Relaxed surfaces of BN3Zn3 (P63/m)

Miller indices refer to the conventional cell with roughly a = 7.6 Å, c = 3.4 Å. A slab's termination, or an adsorbate's site, needn't be the most stable one. Unless it was free, the lattice is the bulk crystal's, which may come from another functional.

A (11-20) slab (6 B, 18 N and 18 Zn atoms), relaxed in r2SCAN:
42
Lattice="3.3702 0 0 0 13.2292 0 0 0 25.3968" pbc="T T F"
N 0.843 2.977 7.267
B 0.843 4.293 7.426
N 0.843 5.555 7.936
Zn 2.528 2.265 7.974
Zn 2.528 6.65 7.996
N 2.528 8.4 8.707
Zn 2.528 10.418 8.771
N 0.843 11.352 9.329
Zn 0.843 0.096 9.559
N 2.528 1.216 9.64
Zn 0.843 8.473 9.605
Zn 0.843 4.319 9.702
N 2.528 3.713 10.428
B 2.528 2.236 10.71
B 0.843 11.011 10.774
N 0.843 9.623 11.268
N 0.843 12.111 11.777
Zn 2.528 13.089 11.899
N 2.528 1.832 12.137
Zn 2.528 9.004 12.069
Zn 2.528 4.38 12.318
Zn 0.843 2.235 13.078
N 0.843 4.783 13.26
Zn 0.843 10.84 13.328
Zn 0.843 6.755 13.498
N 2.528 7.733 13.62
N 2.528 10.221 14.129
B 2.528 8.833 14.623
B 0.843 4.379 14.687
N 0.843 2.901 14.969
Zn 2.528 2.296 15.695
N 0.843 5.399 15.757
Zn 2.528 6.519 15.837
Zn 2.528 11.371 15.792
N 2.528 8.492 16.068
Zn 0.843 9.426 16.626
N 0.843 11.444 16.69
Zn 0.843 4.35 17.423
Zn 0.843 13.194 17.401
N 2.528 1.059 17.46
B 2.528 2.321 17.97
N 2.528 3.638 18.13

A (11-20) slab (6 B, 18 N and 18 Zn atoms), relaxed in r2SCAN:
42
Lattice="3.3702 0 0 0 13.2292 0 0 0 26.2737" pbc="T T F"
Zn 2.528 4.299 7.477
N 0.843 4.817 7.902
Zn 0.843 6.856 8.038
N 2.528 7.688 8.333
Zn 0.843 10.477 8.294
N 2.528 10.26 8.905
B 2.528 8.747 9.291
B 0.843 4.409 9.426
N 0.843 3.039 9.828
Zn 2.528 2.301 10.414
N 0.843 5.509 10.384
Zn 2.528 6.508 10.371
N 2.528 8.521 10.735
Zn 2.528 10.939 10.875
Zn 0.843 8.79 11.71
N 0.843 11.443 11.712
Zn 0.843 4.139 11.869
Zn 0.843 0.178 11.98
N 2.528 1.183 12.071
N 2.528 3.651 12.795
B 2.528 2.221 13.126
B 0.843 11.008 13.147
N 0.843 9.578 13.479
N 0.843 12.046 14.203
Zn 2.528 13.051 14.294
Zn 2.528 9.09 14.405
N 2.528 1.786 14.562
Zn 2.528 4.44 14.564
Zn 0.843 2.29 15.398
N 0.843 4.709 15.538
Zn 0.843 6.721 15.903
N 2.528 7.72 15.889
Zn 0.843 10.928 15.86
N 2.528 10.19 16.446
B 2.528 8.82 16.848
B 0.843 4.482 16.983
N 0.843 2.969 17.369
N 0.843 5.541 17.94
Zn 2.528 2.752 17.98
Zn 2.528 6.373 18.235
N 2.528 8.412 18.371
Zn 0.843 8.931 18.796

A (10-10) slab (4 B, 12 N and 12 Zn atoms), relaxed in r2SCAN:
28
Lattice="3.3702 0 0 0 7.6379 0 0 0 26.8367" pbc="T T F"
Zn 0.843 0.812 7.309
N 2.528 0.959 7.94
N 2.528 6.097 8.767
Zn 0.843 5.168 8.865
B 2.528 7.49 9.044
Zn 2.528 2.525 9.3
N 0.843 3.392 9.755
N 2.528 0.387 10.41
Zn 2.528 6.029 11.025
Zn 0.843 1.104 11.104
B 0.843 3.77 11.203
N 0.843 5.18 11.617
N 0.843 2.705 12.237
Zn 2.528 2.64 13.269
Zn 0.843 4.998 13.568
N 2.528 4.933 14.6
N 2.528 2.458 15.219
B 2.528 3.868 15.633
Zn 2.528 6.534 15.733
Zn 0.843 1.609 15.812
N 0.843 7.251 16.427
N 2.528 4.246 17.082
Zn 0.843 5.113 17.536
B 0.843 0.148 17.792
Zn 2.528 2.47 17.972
N 0.843 1.541 18.07
N 0.843 6.679 18.897
Zn 2.528 6.826 19.528

A (21-30) slab (10 B, 30 N and 30 Zn atoms), relaxed in r2SCAN with the first 20 atoms held:
70
Lattice="3.3702 0 0 0 20.208 0 0 0 25.6071" pbc="T T F"
Zn 0.843 16.332 10.94
Zn 2.528 9.779 11.015
B 2.528 2.887 11.137
B 0.843 18.765 11.97
Zn 0.843 11.872 12.092
Zn 2.528 5.32 12.167
N 2.528 2.758 12.61
N 0.843 17.424 12.596
Zn 2.528 0.779 12.729
N 2.528 8.892 12.789
N 0.843 19.976 12.818
Zn 0.843 7.882 12.878
N 0.843 5.902 12.997
N 2.528 11.444 13.012
Zn 0.843 3.341 13.44
Zn 2.528 16.997 13.515
B 2.528 10.104 13.637
B 0.843 5.774 14.47
Zn 0.843 19.089 14.592
Zn 2.528 12.537 14.667
Zn 0.843 17.215 7.252
B 0.843 4.264 7.471
N 0.843 2.939 7.576
Zn 2.528 6.707 7.57
Zn 2.528 10.595 7.627
N 0.843 5.599 7.73
Zn 0.843 13.549 7.698
N 2.528 8.561 7.895
N 2.528 14.507 7.927
N 2.528 17.16 7.912
N 0.843 11.588 7.999
Zn 2.528 2.409 8.43
B 2.528 15.751 8.607
Zn 0.843 8.821 8.756
B 0.843 11.548 9.494
Zn 0.843 4.728 9.689
Zn 2.528 18.189 9.724
Zn 2.528 13.748 10.02
N 2.528 15.866 10.074
N 0.843 10.24 10.197
N 2.528 1.699 10.27
N 0.843 12.763 10.327
Zn 0.843 0.651 10.393
N 2.528 4.258 10.516
N 0.843 18.901 10.48
N 0.843 4.403 15.091
N 2.528 9.967 15.127
Zn 2.528 8.01 15.214
N 0.843 6.962 15.337
N 2.528 16.105 15.28
N 2.528 18.628 15.41
N 0.843 13.003 15.533
Zn 0.843 15.121 15.587
Zn 2.528 3.933 15.918
Zn 0.843 10.679 15.883
B 2.528 17.321 16.113
Zn 2.528 20.047 16.851
B 0.843 13.117 17
Zn 0.843 6.252 17.177
N 2.528 17.281 17.608
N 0.843 0.1 17.712
N 0.843 11.708 17.695
N 0.843 14.362 17.68
N 2.528 3.062 17.878
Zn 2.528 15.319 17.909
Zn 0.843 1.954 18.037
N 2.528 5.722 18.031
Zn 0.843 18.273 17.98
B 2.528 4.396 18.136
Zn 2.528 11.654 18.355

A (10-11) slab (8 B, 24 N and 24 Zn atoms), relaxed in r2SCAN:
56
Lattice="7.6379 0 0 3.8189 7.4237 0 0 0 25.4415" pbc="T T F"
N 4.525 2.012 7.427
Zn 2.708 2.567 7.385
Zn 8.556 5.499 7.681
B 3.988 0.763 8.004
Zn 6.31 1.165 8.035
N 2.57 0.541 8.199
N 9.18 3.773 8.204
N 6.787 4.491 8.18
N 8.858 7.196 8.375
Zn 5.115 3.54 8.519
B 7.748 3.465 8.511
Zn 6.388 6.199 9.05
N 7.432 2.178 9.16
Zn 1.563 1.46 9.561
Zn 2.395 4.252 9.969
N 4.238 3.63 10.317
Zn 8.836 7.141 10.372
Zn 6.496 2.485 10.874
B 3.87 2.349 10.963
N 6.587 6.031 11.039
N 2.449 2.024 11.223
N 9.067 5.387 11.245
N 4.924 1.395 11.375
B 7.636 5.072 11.455
Zn 5.021 4.927 11.566
Zn 2.664 0.251 12.097
N 7.272 3.795 12.108
Zn 9.113 3.152 12.49
Zn 9.982 5.801 12.951
Zn 4.974 1.279 13.344
N 4.185 5.159 13.334
Zn 6.435 4.026 13.876
B 3.821 3.882 13.986
N 2.714 0.135 14.067
N 2.389 3.567 14.197
N 9.008 6.93 14.219
N 4.87 2.922 14.402
B 7.586 6.605 14.478
Zn 4.961 6.469 14.567
Zn 2.621 1.812 15.07
N 7.219 5.324 15.125
Zn 9.062 4.702 15.473
Zn 6.075 0.07 15.88
N 4.025 6.776 16.282
Zn 5.069 2.755 16.392
Zn 6.342 5.414 16.923
B 3.709 5.489 16.93
N 2.599 1.758 17.067
N 5.068 0.989 17.242
N 9.915 5.181 17.237
N 4.67 4.463 17.262
Zn 1.328 0.365 17.406
B 3.65 0.767 17.437
Zn 2.901 3.454 17.76
N 6.932 6.942 18.014
Zn 8.749 6.387 18.056
